Relaxed structures from a DFT study of interstitial H in amorphous In-Zn oxide (In:Zn = 1:5)

They can include metastable forms and reference structures, such as a clean host or a free molecule. Learned potentials proposed many of the starting structures, and made any amorphous part.

A periodic cell (HIn12O78Zn60, charge -1), relaxed in r2SCAN:
151
Lattice="12.2209 0 0 0 12.2209 0 0 0 12.2209" pbc="T T T"
O 3.062 0.448 0.001
Zn 7.614 1.211 0.07
Zn 3.551 5.877 0.178
In 4.893 11.692 0.242
O 5.561 1.719 0.408
Zn 10.336 6.036 0.499
Zn 3.549 2.218 0.598
O 2.841 4.023 0.551
Zn 6.577 5.327 0.622
O 0.101 5.745 0.606
O 0.344 10.168 0.586
O 11.912 0.696 0.718
Zn 1.445 11.844 0.741
Zn 10.251 1.936 0.753
Zn 0.259 3.774 0.964
In 10.699 11.174 0.952
O 9.123 0.292 1.141
O 2.94 7.674 1.148
O 10.331 7.933 1.097
In 4.988 8.528 1.127
Zn 1.157 8.55 1.141
O 8.397 5.832 1.275
O 7.093 9.186 1.256
Zn 8.369 7.788 1.652
O 7.892 2.725 2.01
O 10.727 3.345 1.966
O 5.366 4.697 1.98
O 4.853 10.602 2.06
In 5.857 2.739 2.359
Zn 2.928 4.266 2.536
Zn 9.019 4.385 2.537
O 3.728 2.41 2.596
Zn 0.23 5.827 2.649
O 1.918 11.79 2.675
Zn 8.534 1.033 2.793
O 0.972 4.011 2.919
O 0.638 7.772 2.859
Zn 6.58 10.226 2.901
O 10.821 10.487 2.98
O 5.559 7.686 3.061
Zn 2.612 7.595 3.258
In 10.809 8.179 3.304
Zn 3.449 10.817 3.372
Zn 5.059 5.896 3.462
O 10.708 6.029 3.506
O 8.713 8.623 3.498
O 7.509 11.798 3.53
Zn 0.195 11.472 3.59
Zn 11.404 2.574 3.704
O 3.053 5.809 3.716
In 2.569 1.341 3.922
Zn 9.059 10.582 3.884
O 9.71 1.588 4.216
O 0.487 1.169 4.283
Zn 7.02 7.996 4.324
O 2.927 9.185 4.263
O 6.217 2.171 4.379
O 8.512 4.518 4.488
O 4.039 0.001 4.711
Zn 6.041 0.206 4.723
Zn 8.066 2.688 4.863
Zn 1.183 4.117 4.941
O 6.345 9.787 4.929
O 5.181 4.921 5.136
Zn 10.312 5.109 5.177
O 2.715 2.96 5.378
Zn 4.763 3.071 5.441
Zn 4.591 9.157 5.408
O 11.536 3.603 5.47
O 10.899 8.21 5.508
O 0.313 10.837 5.46
Zn 7.023 5.143 5.682
Zn 1.818 9.778 5.834
O 9.36 10.989 5.766
Zn 3.425 5.744 5.853
O 1.259 5.755 5.996
O 7.351 7.044 5.958
Zn 0.204 7.261 6.042
Zn 0.932 0.415 6.091
In 9.854 0.72 6.104
O 4.176 7.475 6.362
Zn 9.213 7.459 6.44
Zn 10.96 9.957 6.47
O 6.324 12.188 6.646
O 8.505 2.112 6.718
O 3.477 10.177 6.78
In 7.486 10.45 6.837
O 11.597 0.933 7.127
O 4.772 2.076 7.134
O 9.92 5.729 7.126
In 4.226 12.104 7.1
Zn 11.726 2.888 7.292
O 7.025 4.138 7.328
Zn 5.885 7.343 7.292
O 1.186 8.379 7.325
O 2.293 0.725 7.401
Zn 6.682 2.078 7.579
Zn 8.986 3.93 7.606
O 9.03 9.025 7.557
O 3.175 4.964 7.727
Zn 3.122 8.461 7.709
In 2.92 2.789 7.789
Zn 1.21 5.279 7.928
O 6.143 9.196 7.912
O 11.63 10.407 8.262
O 1.003 3.359 8.432
O 10.376 3.075 8.716
O 8.196 11.388 8.726
Zn 0.143 12.188 8.665
O 5.572 6.339 8.95
Zn 7.795 8.569 8.961
Zn 0.227 8.716 9
Zn 6.965 5.033 9.074
Zn 3.709 6.153 9.198
H 8.419 4.193 9.341
O 12.178 5.836 9.305
In 10.102 6.403 9.266
O 4.666 11.699 9.3
O 7.027 1.784 9.512
O 3.632 8.246 9.506
In 9.934 10.58 9.5
Zn 9.241 1.644 9.628
O 8.084 6.734 9.561
Zn 5.075 9.698 9.618
Zn 6.618 12.092 9.6
O 10.664 8.364 9.818
O 10.683 0.355 9.942
O 3.679 2.485 10.02
Zn 11.561 3.952 10.002
Zn 3.123 0.503 10.094
O 1.296 0.059 10.152
O 6.773 9.049 10.545
Zn 5.612 2.691 10.621
Zn 6.276 7.166 10.588
O 2.601 5.602 10.668
Zn 2.274 3.645 10.803
O 0.905 8.278 10.926
Zn 12.181 1.139 11.032
O 10.15 5.133 11.02
Zn 8.509 4.09 11.056
O 6.554 4.335 11.132
Zn 0.807 6.302 11.06
Zn 2.7 8.866 11.082
O 0.441 3.055 11.352
O 9.032 2.299 11.5
O 9.697 10.196 11.598
O 6.791 11.766 11.6
Zn 11.138 8.708 11.694
O 4.227 9.809 11.703
Zn 7.755 10.075 11.869
O 5.324 6.762 12.203

A periodic cell (HIn12O78Zn60, charge -1), relaxed in HSE06:
151
Lattice="12.2209 0 0 0 12.2209 0 0 0 12.2209" pbc="T T T"
O 3.07 0.435 0
Zn 7.616 1.219 0.098
Zn 3.551 5.885 0.166
In 4.888 11.678 0.238
O 5.555 1.723 0.415
O 2.865 4.022 0.545
Zn 10.329 6.038 0.506
Zn 3.56 2.208 0.603
Zn 6.567 5.323 0.622
O 0.093 5.749 0.605
O 0.332 10.175 0.586
O 11.909 0.695 0.708
Zn 10.248 1.926 0.758
Zn 1.442 11.844 0.753
Zn 0.24 3.784 0.964
In 10.706 11.177 0.96
O 2.943 7.694 1.122
O 10.332 7.935 1.101
Zn 1.13 8.537 1.121
In 5 8.526 1.119
O 9.136 0.286 1.15
O 8.399 5.816 1.278
O 7.096 9.176 1.252
Zn 8.377 7.782 1.662
O 7.871 2.682 2.004
O 10.717 3.34 1.972
O 5.391 4.679 1.995
O 4.855 10.601 2.05
In 5.847 2.728 2.365
Zn 2.916 4.254 2.532
Zn 8.982 4.344 2.523
O 3.725 2.403 2.599
Zn 0.226 5.837 2.647
O 1.918 11.794 2.681
Zn 8.533 1.006 2.803
O 0.636 7.784 2.849
O 0.966 4.018 2.914
Zn 6.572 10.214 2.896
O 5.57 7.682 3.042
O 10.822 10.491 2.981
Zn 2.611 7.61 3.235
In 10.813 8.182 3.309
Zn 3.452 10.821 3.363
Zn 5.046 5.895 3.45
O 10.726 6.055 3.527
O 8.72 8.618 3.502
O 7.508 11.775 3.535
Zn 0.202 11.468 3.607
Zn 11.406 2.567 3.709
O 3.05 5.819 3.691
In 2.578 1.337 3.925
Zn 9.064 10.567 3.904
O 9.709 1.578 4.219
O 0.509 1.173 4.286
Zn 7.019 7.998 4.326
O 2.93 9.191 4.261
O 6.22 2.164 4.375
O 8.511 4.5 4.477
O 4.037 0.004 4.703
Zn 6.041 0.199 4.73
Zn 8.068 2.677 4.877
Zn 1.181 4.114 4.939
O 6.343 9.777 4.93
O 5.175 4.923 5.131
Zn 10.311 5.097 5.163
O 2.72 2.959 5.364
Zn 4.764 3.07 5.436
Zn 4.584 9.165 5.42
O 11.536 3.597 5.47
O 10.907 8.216 5.502
O 0.315 10.843 5.475
Zn 7.019 5.138 5.669
Zn 1.823 9.785 5.832
O 9.354 11.005 5.781
Zn 3.426 5.75 5.853
O 7.345 7.031 5.949
O 1.257 5.755 5.993
Zn 0.934 0.42 6.099
In 9.861 0.722 6.096
Zn 0.211 7.271 6.053
O 4.169 7.481 6.369
Zn 9.208 7.454 6.431
Zn 10.945 9.952 6.483
O 6.317 12.168 6.65
O 8.515 2.095 6.723
O 3.476 10.194 6.782
In 7.482 10.444 6.844
O 11.591 0.93 7.12
O 4.779 2.079 7.133
O 9.925 5.735 7.123
In 4.234 12.108 7.109
Zn 11.736 2.88 7.297
O 7.043 4.133 7.314
Zn 5.882 7.344 7.289
O 1.18 8.393 7.336
O 2.318 0.739 7.383
O 9.022 9.023 7.528
Zn 6.687 2.092 7.59
Zn 8.999 3.934 7.598
O 3.177 4.956 7.726
Zn 3.118 8.48 7.708
In 2.933 2.789 7.784
Zn 1.212 5.265 7.92
O 6.144 9.191 7.905
O 11.605 10.407 8.283
O 1.022 3.352 8.414
O 10.387 3.086 8.713
Zn 0.116 12.188 8.672
O 8.171 11.322 8.755
O 5.575 6.336 8.947
Zn 7.803 8.584 8.956
Zn 0.215 8.723 9.014
Zn 6.975 5.038 9.056
Zn 3.718 6.142 9.195
H 8.435 4.187 9.338
O 12.171 5.84 9.294
In 10.098 6.41 9.262
O 4.667 11.698 9.301
O 7.03 1.782 9.516
O 8.089 6.74 9.537
O 3.632 8.241 9.499
In 9.932 10.608 9.522
Zn 9.249 1.682 9.643
Zn 5.08 9.692 9.615
Zn 6.62 12.096 9.618
O 10.649 8.363 9.821
O 10.673 0.37 9.938
O 3.68 2.491 10.022
Zn 11.553 3.972 10.005
O 1.294 0.081 10.133
Zn 3.123 0.511 10.092
O 6.777 9.046 10.542
Zn 5.618 2.695 10.632
Zn 6.282 7.165 10.578
O 2.596 5.61 10.665
Zn 2.275 3.652 10.807
Zn 12.192 1.146 11.031
O 10.146 5.157 11.012
Zn 0.8 6.307 11.05
O 0.901 8.28 10.95
Zn 8.511 4.102 11.059
O 6.558 4.345 11.127
Zn 2.722 8.832 11.088
O 0.433 3.07 11.35
O 9.029 2.311 11.512
O 9.698 10.214 11.603
O 6.782 11.775 11.622
Zn 11.116 8.722 11.692
O 4.24 9.802 11.711
Zn 7.745 10.079 11.868
O 5.329 6.764 12.201

A periodic cell (HIn12O78Zn60, charge -1), relaxed in r2SCAN:
151
Lattice="12.2209 0 0 0 12.2209 0 0 0 12.2209" pbc="T T T"
O 3.048 0.449 0.023
O 5.191 6.755 0.014
Zn 7.648 1.155 0.137
Zn 3.421 5.885 0.307
In 4.863 11.674 0.283
O 5.588 1.784 0.39
Zn 10.384 6.062 0.503
Zn 3.536 2.222 0.627
O 2.721 4.015 0.642
Zn 6.545 5.423 0.564
O 0.146 5.786 0.616
O 0.344 10.123 0.598
O 11.909 0.653 0.73
Zn 10.284 1.933 0.798
Zn 1.433 11.851 0.847
Zn 0.357 3.817 0.956
In 10.675 11.142 1.011
O 10.341 7.931 1.098
O 9.137 0.314 1.167
O 8.4 5.8 1.213
In 4.912 8.514 1.221
O 7.031 9.12 1.234
O 2.884 7.662 1.274
Zn 1.142 8.579 1.317
Zn 8.368 7.773 1.64
O 10.791 3.393 1.931
O 5.423 4.717 1.965
O 4.789 10.591 2.106
O 7.989 2.726 2.178
In 5.92 2.759 2.346
O 3.772 2.431 2.591
Zn 2.914 4.236 2.648
Zn 9.072 4.441 2.582
Zn 0.19 5.804 2.703
O 1.827 11.858 2.768
Zn 8.752 1.011 2.916
Zn 6.546 10.164 2.901
O 0.956 4.028 3.014
O 0.624 7.712 2.991
O 10.805 10.37 2.986
O 5.539 7.683 3.123
In 10.778 8.183 3.324
Zn 2.615 7.562 3.385
Zn 3.344 10.824 3.384
O 7.496 11.735 3.397
Zn 5.139 5.855 3.505
O 10.611 5.999 3.46
O 8.669 8.579 3.49
Zn 11.607 2.565 3.604
Zn 0.003 11.785 3.687
O 10.603 0.852 3.799
O 3.137 5.786 3.778
Zn 9.045 10.562 3.888
In 2.78 1.372 4.04
O 2.906 9.198 4.319
O 6.063 2.191 4.38
Zn 7.011 8.004 4.381
O 0.819 1.448 4.532
H 8.39 1.218 4.576
O 8.487 4.509 4.565
Zn 6.139 0.184 4.681
O 4.123 12.159 4.751
Zn 7.898 2.734 4.862
O 6.343 9.803 4.965
Zn 1.133 3.961 5.069
O 5.298 5.006 5.249
Zn 10.329 5.1 5.165
O 2.852 3.097 5.473
O 11.42 3.512 5.484
O 10.899 8.26 5.527
Zn 4.581 9.212 5.454
O 0.328 10.957 5.486
Zn 4.842 3.163 5.553
In 9.923 0.831 5.821
O 9.35 11.032 5.774
Zn 7.109 5.18 5.867
Zn 3.407 5.731 5.851
Zn 1.809 9.857 5.868
O 1.182 5.718 5.974
O 7.395 7.089 6.028
Zn 0.203 7.283 6.04
Zn 0.977 0.485 6.225
O 4.129 7.491 6.374
Zn 10.986 10.061 6.426
Zn 9.258 7.524 6.497
O 6.395 0.028 6.637
O 8.642 2.207 6.728
O 3.477 10.218 6.851
In 7.534 10.489 6.89
O 11.522 0.944 7.136
O 10.03 5.769 7.078
In 4.305 12.153 7.091
O 4.874 2.147 7.233
Zn 5.85 7.363 7.257
O 1.196 8.404 7.319
Zn 11.625 2.868 7.374
O 2.407 0.782 7.459
Zn 9.091 4.003 7.53
Zn 6.812 2.042 7.589
O 7.167 4.188 7.566
O 3.13 4.987 7.73
Zn 3.117 8.473 7.745
O 9.016 9.05 7.671
In 2.957 2.825 7.812
Zn 1.149 5.258 7.889
O 6.138 9.213 7.883
O 11.591 10.412 8.264
O 0.971 3.346 8.405
Zn 0.02 12.205 8.694
O 10.267 3.213 8.848
O 8.152 11.4 8.793
O 5.508 6.39 8.942
Zn 7.73 8.406 8.976
Zn 0.226 8.768 8.986
Zn 6.908 5.108 9.216
Zn 3.644 6.115 9.191
In 10.191 6.416 9.244
O 0.001 5.826 9.342
O 4.687 11.774 9.324
O 8.18 6.577 9.385
O 7.095 1.82 9.546
Zn 5.091 9.838 9.488
In 9.879 10.53 9.495
O 3.705 8.291 9.554
Zn 9.221 1.658 9.678
Zn 6.634 12.139 9.683
O 10.679 8.367 9.858
O 10.645 0.357 9.972
O 1.272 0.065 10.11
Zn 3.086 0.542 10.071
O 3.703 2.518 10.071
Zn 11.593 3.965 10.062
Zn 5.647 7.46 10.537
O 6.725 9.042 10.505
Zn 5.66 2.676 10.649
O 2.617 5.6 10.72
Zn 2.282 3.647 10.836
O 0.94 8.325 10.837
O 10.157 5.145 11.024
Zn 12.178 1.102 11.063
O 6.679 4.357 11.059
Zn 0.842 6.372 11.071
Zn 2.669 8.98 11.079
Zn 8.578 4.149 11.324
O 0.462 3.03 11.36
O 9.023 2.322 11.565
O 9.667 10.192 11.62
Zn 11.187 8.752 11.716
O 6.766 11.745 11.662
O 4.207 9.794 11.768
Zn 7.72 10.023 11.869

A periodic cell (HIn12O78Zn60, charge -1), relaxed in HSE06:
151
Lattice="12.2209 0 0 0 12.2209 0 0 0 12.2209" pbc="T T T"
O 3.066 0.436 0.026
O 5.176 6.769 0.01
Zn 7.646 1.17 0.182
Zn 3.41 5.893 0.308
In 4.853 11.636 0.289
O 5.593 1.818 0.397
Zn 10.384 6.067 0.502
Zn 3.561 2.215 0.632
O 2.732 4.01 0.637
Zn 6.521 5.432 0.55
O 0.144 5.792 0.609
O 0.333 10.109 0.593
O 11.912 0.636 0.718
Zn 10.29 1.917 0.806
Zn 1.435 11.842 0.857
Zn 0.348 3.828 0.955
In 10.676 11.135 1.006
O 10.341 7.932 1.098
O 9.153 0.303 1.17
O 8.399 5.776 1.198
In 4.905 8.501 1.247
O 7.026 9.1 1.217
O 2.877 7.652 1.299
Zn 1.133 8.569 1.329
Zn 8.376 7.767 1.635
O 10.786 3.385 1.936
O 5.432 4.713 1.969
O 4.805 10.593 2.119
O 7.972 2.691 2.173
In 5.913 2.766 2.353
O 3.77 2.425 2.597
Zn 2.903 4.226 2.647
Zn 9.047 4.412 2.572
Zn 0.172 5.814 2.698
O 1.834 11.843 2.769
Zn 8.755 0.991 2.923
Zn 6.561 10.148 2.888
O 0.949 4.04 3.005
O 0.614 7.718 3.005
O 10.808 10.37 2.977
O 5.559 7.673 3.119
In 10.774 8.186 3.329
Zn 2.605 7.561 3.392
Zn 3.356 10.82 3.39
O 7.505 11.717 3.395
Zn 5.13 5.852 3.504
O 10.607 6.016 3.466
O 8.674 8.583 3.48
Zn 11.603 2.562 3.614
Zn 0.006 11.775 3.699
O 10.595 0.854 3.823
O 3.135 5.78 3.779
Zn 9.056 10.559 3.9
In 2.782 1.364 4.032
O 2.919 9.197 4.331
O 6.056 2.185 4.37
Zn 7.024 8.007 4.387
O 0.828 1.434 4.505
H 8.367 1.177 4.606
O 8.491 4.481 4.556
Zn 6.148 0.175 4.681
O 4.118 12.166 4.752
Zn 7.891 2.712 4.868
O 6.353 9.796 4.959
Zn 1.139 3.98 5.056
O 5.303 4.997 5.246
Zn 10.327 5.09 5.156
O 2.846 3.084 5.459
Zn 4.834 3.157 5.542
O 11.433 3.514 5.481
O 10.898 8.263 5.523
Zn 4.592 9.215 5.472
O 0.339 10.954 5.498
In 9.913 0.831 5.828
Zn 3.415 5.728 5.847
O 9.353 11.041 5.784
Zn 7.115 5.167 5.859
Zn 1.83 9.867 5.878
O 1.177 5.726 5.976
O 7.4 7.07 6.021
Zn 0.21 7.3 6.044
Zn 0.967 0.498 6.211
O 4.131 7.484 6.38
Zn 10.986 10.06 6.431
Zn 9.255 7.521 6.509
O 6.389 0.01 6.637
O 8.643 2.212 6.727
O 3.498 10.224 6.867
In 7.545 10.494 6.891
O 11.517 0.942 7.126
O 10.038 5.769 7.074
In 4.31 12.165 7.079
O 4.873 2.147 7.228
Zn 5.856 7.344 7.251
O 1.197 8.415 7.325
O 2.417 0.783 7.428
Zn 11.624 2.862 7.375
Zn 9.09 4.01 7.534
Zn 6.809 2.07 7.61
O 7.17 4.199 7.578
O 3.132 4.96 7.718
Zn 3.115 8.46 7.74
O 9.017 9.058 7.663
In 2.954 2.81 7.792
O 6.157 9.2 7.836
Zn 1.147 5.237 7.879
O 11.576 10.416 8.277
O 0.983 3.333 8.384
Zn 0.006 12.206 8.694
O 10.27 3.216 8.844
O 8.138 11.367 8.81
O 5.508 6.414 8.96
Zn 7.73 8.42 8.979
Zn 0.221 8.781 8.992
Zn 6.917 5.146 9.225
Zn 3.679 6.031 9.191
In 10.199 6.427 9.243
O 12.216 5.82 9.332
O 8.201 6.594 9.344
O 4.695 11.787 9.314
Zn 5.098 9.866 9.374
O 3.731 8.34 9.547
In 9.878 10.546 9.504
O 7.102 1.821 9.555
Zn 9.229 1.679 9.7
Zn 6.643 12.148 9.708
O 10.676 8.367 9.86
O 10.642 0.362 9.971
O 1.281 0.084 10.091
Zn 3.096 0.557 10.077
O 3.702 2.529 10.072
Zn 11.576 3.979 10.068
Zn 5.552 7.546 10.537
O 6.695 9.083 10.473
Zn 5.672 2.684 10.668
O 2.62 5.606 10.714
Zn 2.278 3.648 10.844
O 0.946 8.327 10.83
O 10.15 5.166 11.013
Zn 12.191 1.1 11.06
O 6.691 4.369 11.054
Zn 0.843 6.379 11.053
Zn 2.673 8.986 11.062
O 0.45 3.038 11.358
Zn 8.584 4.158 11.367
O 9.024 2.33 11.583
O 9.658 10.2 11.616
Zn 11.177 8.764 11.713
O 6.745 11.764 11.692
O 4.174 9.768 11.843
Zn 7.696 10.029 11.859

A periodic cell (HIn12O78Zn60, charge -1), relaxed in r2SCAN:
151
Lattice="12.2209 0 0 0 12.2209 0 0 0 12.2209" pbc="T T T"
O 3.103 0.434 0.001
Zn 7.651 1.169 0.148
In 4.912 11.566 0.2
Zn 3.514 5.853 0.356
O 11.929 0.647 0.529
O 5.621 1.743 0.458
Zn 10.451 6.123 0.499
Zn 6.549 5.493 0.627
O 0.382 10.182 0.625
O 2.856 3.958 0.679
O 0.124 5.652 0.675
Zn 10.347 1.881 0.801
Zn 3.574 2.143 0.764
Zn 1.478 11.828 0.798
In 10.712 11.12 0.889
O 10.342 8.011 1.037
Zn 0.279 3.709 1.087
Zn 1.286 8.46 1.13
O 7.078 9.163 1.138
O 9.168 0.265 1.177
O 8.468 5.771 1.19
In 4.905 8.509 1.226
O 3.015 7.511 1.451
Zn 8.381 7.798 1.563
O 5.402 4.712 1.973
O 7.954 2.743 2.116
O 10.765 3.205 2.129
O 4.913 10.598 2.097
In 5.899 2.764 2.387
Zn 9.103 4.413 2.589
O 3.756 2.372 2.732
Zn 2.959 4.226 2.665
Zn 0.245 5.848 2.682
O 1.936 11.831 2.72
Zn 8.596 1.024 2.844
O 0.64 7.786 2.92
Zn 6.663 10.13 2.859
O 1.017 4.073 2.969
O 5.769 7.576 3.009
O 10.849 10.521 2.962
In 10.812 8.221 3.269
O 10.653 6.042 3.437
Zn 2.595 7.546 3.42
O 8.729 8.663 3.402
Zn 3.472 10.812 3.364
Zn 5.138 5.863 3.522
O 7.509 11.757 3.454
Zn 0.206 11.49 3.628
O 3.16 5.77 3.844
Zn 11.221 2.386 3.923
Zn 9.106 10.65 3.861
In 2.529 1.301 4.082
Zn 7.144 7.927 4.327
O 3.012 9.189 4.312
O 0.446 1.142 4.407
O 6.215 2.153 4.389
O 9.555 1.423 4.468
Zn 6.084 0.175 4.645
O 8.521 4.549 4.554
O 4.084 12.195 4.71
Zn 8.054 2.703 4.853
O 6.388 9.69 4.891
Zn 1.085 4.066 4.95
O 5.31 4.877 5.212
Zn 10.335 5.181 5.157
O 2.715 3.012 5.392
Zn 4.761 3.04 5.414
O 11.45 3.614 5.492
O 10.871 8.245 5.512
Zn 4.652 9.112 5.468
O 0.398 10.79 5.452
Zn 7.104 5.151 5.812
Zn 3.426 5.65 5.847
O 9.338 10.882 5.768
Zn 1.941 9.818 5.897
O 1.211 5.733 5.966
O 7.453 7.069 6.022
Zn 0.19 7.269 5.979
Zn 0.568 0.343 6.349
O 4.2 7.382 6.362
Zn 11.056 10.035 6.385
In 9.32 0.6 6.52
Zn 9.279 7.548 6.579
O 6.382 12.085 6.55
O 8.302 2.349 6.798
In 7.477 10.311 6.755
O 3.592 10.126 6.9
In 4.285 12.134 6.976
O 2.31 0.67 7.089
O 10.062 5.807 7.113
O 11.209 0.947 7.23
O 4.763 2.11 7.164
O 1.261 8.329 7.226
Zn 11.51 2.841 7.301
Zn 5.899 7.211 7.275
Zn 9.006 4.136 7.582
In 2.753 2.666 7.676
O 7.097 4.445 7.687
O 3.129 4.814 7.663
Zn 3.156 8.282 7.736
Zn 6.559 2.48 7.752
O 6.163 9.101 7.815
O 9.007 9.06 7.809
Zn 1.152 5.231 7.857
O 11.704 10.549 8.182
O 0.861 3.326 8.32
O 8.382 11.685 8.463
O 10.202 3.29 8.829
H 11.024 0.655 8.882
Zn 0.4 8.836 8.896
O 5.492 6.429 9.032
Zn 7.651 8.389 9.071
Zn 3.794 5.66 9.205
Zn 5.021 9.937 9.212
Zn 1.214 11.09 9.233
O 4.778 11.87 9.214
In 10.298 6.458 9.279
In 9.951 10.51 9.318
Zn 6.969 5.265 9.444
O 0.092 5.81 9.366
O 8.291 6.661 9.496
O 3.72 8.441 9.532
Zn 6.757 12.202 9.492
O 7.077 1.918 9.576
Zn 9.126 1.857 9.719
O 10.678 0.545 9.815
O 1.478 0.61 9.799
O 10.945 8.4 9.777
Zn 11.632 3.958 10.02
O 3.831 2.619 10.117
Zn 3.34 0.691 10.157
O 6.581 9.2 10.438
Zn 5.289 7.704 10.54
O 2.726 5.519 10.747
Zn 2.413 9.36 10.699
Zn 5.702 2.735 10.806
Zn 0.062 1.192 10.899
Zn 2.347 3.577 10.967
O 10.22 5.166 11.03
Zn 0.932 6.213 11.139
O 6.757 4.374 11.176
O 0.476 3.091 11.4
O 1.029 8.093 11.429
O 9.692 10.246 11.425
Zn 8.654 4.221 11.535
O 6.805 11.81 11.515
O 9.059 2.346 11.626
Zn 11.329 8.745 11.672
Zn 7.736 10.063 11.76
O 3.98 9.764 11.881
O 5.245 6.79 12.206

A periodic cell (HIn12O78Zn60, charge -1), relaxed in HSE06:
151
Lattice="12.2209 0 0 0 12.2209 0 0 0 12.2209" pbc="T T T"
O 3.146 0.418 0.022
Zn 7.646 1.15 0.153
In 4.897 11.503 0.195
Zn 3.505 5.862 0.343
O 11.923 0.642 0.518
O 5.677 1.787 0.489
Zn 10.451 6.136 0.494
Zn 6.542 5.489 0.624
O 0.37 10.185 0.618
Zn 3.64 2.151 0.748
O 2.879 3.962 0.683
O 0.115 5.648 0.671
Zn 10.336 1.874 0.81
Zn 1.476 11.837 0.789
In 10.713 11.125 0.882
O 10.344 8.018 1.036
Zn 0.273 3.714 1.086
Zn 1.276 8.454 1.14
O 7.075 9.15 1.134
O 9.167 0.258 1.179
O 8.475 5.761 1.186
In 4.907 8.483 1.242
O 3.014 7.51 1.46
Zn 8.39 7.799 1.565
O 5.43 4.708 1.992
O 10.776 3.199 2.125
O 4.906 10.573 2.092
O 7.974 2.751 2.184
In 5.922 2.775 2.405
Zn 9.109 4.422 2.607
O 3.772 2.369 2.728
Zn 2.958 4.215 2.664
Zn 0.231 5.849 2.672
O 1.934 11.826 2.709
Zn 8.589 1.005 2.85
O 0.629 7.786 2.928
Zn 6.653 10.116 2.858
O 10.841 10.522 2.948
O 1.018 4.082 2.965
O 5.771 7.579 3.02
In 10.806 8.217 3.266
O 10.647 6.045 3.44
Zn 2.592 7.544 3.419
O 8.731 8.657 3.402
Zn 3.47 10.813 3.36
Zn 5.131 5.862 3.525
O 7.503 11.741 3.452
Zn 0.208 11.482 3.623
O 3.159 5.767 3.845
Zn 11.227 2.38 3.923
Zn 9.104 10.635 3.868
In 2.537 1.297 4.046
Zn 7.146 7.935 4.343
O 3.011 9.19 4.311
O 0.468 1.141 4.39
O 6.22 2.143 4.391
O 9.565 1.41 4.464
O 8.524 4.548 4.58
Zn 6.08 0.167 4.652
O 4.069 12.202 4.706
Zn 8.066 2.697 4.843
Zn 1.084 4.075 4.941
O 6.391 9.691 4.902
O 5.308 4.874 5.217
Zn 10.338 5.175 5.162
O 2.713 2.997 5.366
Zn 4.768 3.034 5.409
O 0.387 10.791 5.447
O 11.454 3.607 5.489
O 10.858 8.244 5.5
Zn 4.647 9.123 5.477
Zn 7.097 5.15 5.824
Zn 3.431 5.66 5.848
O 9.321 10.897 5.774
Zn 1.935 9.819 5.885
O 1.195 5.734 5.965
O 7.442 7.064 6.032
Zn 0.185 7.279 5.98
Zn 0.569 0.345 6.325
O 4.19 7.392 6.369
Zn 11.042 10.033 6.381
In 9.341 0.608 6.502
Zn 9.267 7.547 6.59
O 6.354 12.076 6.556
O 8.304 2.33 6.791
In 7.473 10.33 6.767
O 3.584 10.143 6.894
In 4.272 12.14 6.978
O 2.304 0.665 7.1
O 10.067 5.813 7.115
O 11.212 0.946 7.219
O 4.75 2.113 7.169
O 1.248 8.343 7.212
Zn 11.509 2.838 7.306
Zn 5.884 7.224 7.284
In 2.732 2.669 7.596
Zn 9.008 4.134 7.579
O 7.103 4.427 7.691
O 3.126 4.804 7.655
Zn 3.139 8.307 7.73
Zn 6.563 2.467 7.756
O 6.168 9.11 7.807
O 9.007 9.077 7.801
Zn 1.149 5.219 7.853
O 11.679 10.555 8.18
O 0.875 3.315 8.293
O 8.371 11.676 8.473
O 10.202 3.292 8.827
H 11.015 0.658 8.872
Zn 0.386 8.863 8.884
O 5.489 6.426 9.039
Zn 7.655 8.401 9.062
Zn 3.808 5.623 9.203
Zn 5.016 9.933 9.195
Zn 1.227 11.11 9.22
O 4.774 11.865 9.209
In 10.303 6.469 9.276
In 9.944 10.52 9.312
Zn 6.981 5.282 9.434
O 0.082 5.802 9.357
O 8.305 6.669 9.445
O 3.725 8.44 9.52
Zn 6.747 12.202 9.502
O 7.081 1.911 9.583
Zn 9.126 1.865 9.726
O 1.501 0.604 9.84
O 10.677 0.555 9.802
O 10.941 8.398 9.774
Zn 11.611 3.975 10.03
Zn 3.362 0.72 10.169
O 3.866 2.626 10.21
O 6.585 9.2 10.428
Zn 5.285 7.713 10.542
O 2.719 5.521 10.738
Zn 2.413 9.325 10.702
Zn 5.739 2.752 10.836
Zn 0.057 1.201 10.887
Zn 2.346 3.584 10.981
O 10.21 5.189 11.02
Zn 0.924 6.214 11.127
O 6.782 4.398 11.17
O 0.467 3.099 11.393
O 1.023 8.081 11.45
O 9.69 10.263 11.415
O 6.77 11.799 11.533
O 9.049 2.346 11.637
Zn 8.666 4.225 11.569
Zn 11.338 8.765 11.664
Zn 7.728 10.06 11.759
O 3.986 9.716 11.891
O 5.24 6.79 12.208
